Relaxed crystal structures

Ba7Au5 (C2/m), relaxed in r2SCAN:
{"group": "C2/m", "cell": {"a": 15.526, "b": 4.598, "c": 14.125, "beta": 104.33}, "sites": [["Ba", "2a", 0, 0, 0], ["Ba", "4i", 0.1542, 0, 0.5494], ["Ba", "4i", 0.2397, 0, 0.857], ["Ba", "4i", 0.4598, 0, 0.716], ["Au", "2d", 0, 0.5, 0.5], ["Au", "4i", 0.2011, 0, 0.3153], ["Au", "4i", 0.3831, 0, 0.0756]]}

Tl7Te5 (C2/m), relaxed in r2SCAN:
{"group": "C2/m", "cell": {"a": 15.614, "b": 4.709, "c": 12.877, "beta": 110.79}, "sites": [["Tl", "2a", 0, 0, 0], ["Tl", "4i", 0.1642, 0, 0.55], ["Tl", "4i", 0.2311, 0, 0.8446], ["Tl", "4i", 0.4554, 0, 0.7093], ["Te", "2d", 0, 0.5, 0.5], ["Te", "4i", 0.1653, 0, 0.2812], ["Te", "4i", 0.381, 0, 0.0826]]}

Ba7Pd5 (C2/m), relaxed in r2SCAN:
{"group": "C2/m", "cell": {"a": 15.04, "b": 4.475, "c": 13.631, "beta": 105.46}, "sites": [["Ba", "2a", 0, 0, 0], ["Ba", "4i", 0.1555, 0, 0.5513], ["Ba", "4i", 0.2398, 0, 0.8579], ["Ba", "4i", 0.4618, 0, 0.7155], ["Pd", "2d", 0, 0.5, 0.5], ["Pd", "4i", 0.1938, 0, 0.3114], ["Pd", "4i", 0.3839, 0, 0.0742]]}

Ba7Cu5 (C2/m), relaxed in r2SCAN:
{"group": "C2/m", "cell": {"a": 15.397, "b": 4.545, "c": 14.014, "beta": 104.14}, "sites": [["Ba", "2a", 0, 0, 0], ["Ba", "4i", 0.1522, 0, 0.5489], ["Ba", "4i", 0.2384, 0, 0.858], ["Ba", "4i", 0.4604, 0, 0.7165], ["Cu", "2d", 0, 0.5, 0.5], ["Cu", "4i", 0.2019, 0, 0.3136], ["Cu", "4i", 0.3836, 0, 0.0746]]}

Sr7Au5 (C2/m), relaxed in r2SCAN:
{"group": "C2/m", "cell": {"a": 14.814, "b": 4.352, "c": 13.48, "beta": 104.89}, "sites": [["Sr", "2a", 0, 0, 0], ["Sr", "4i", 0.1559, 0, 0.5488], ["Sr", "4i", 0.2425, 0, 0.8563], ["Sr", "4i", 0.4612, 0, 0.7161], ["Au", "2d", 0, 0.5, 0.5], ["Au", "4i", 0.2013, 0, 0.3112], ["Au", "4i", 0.3829, 0, 0.0769]]}

Sr7Pd5 (C2/m), relaxed in r2SCAN:
{"group": "C2/m", "cell": {"a": 14.328, "b": 4.271, "c": 13.076, "beta": 105.21}, "sites": [["Sr", "2a", 0, 0, 0], ["Sr", "4i", 0.1559, 0, 0.5507], ["Sr", "4i", 0.2418, 0, 0.8574], ["Sr", "4i", 0.4627, 0, 0.7157], ["Pd", "2d", 0, 0.5, 0.5], ["Pd", "4i", 0.1996, 0, 0.3091], ["Pd", "4i", 0.3833, 0, 0.076]]}
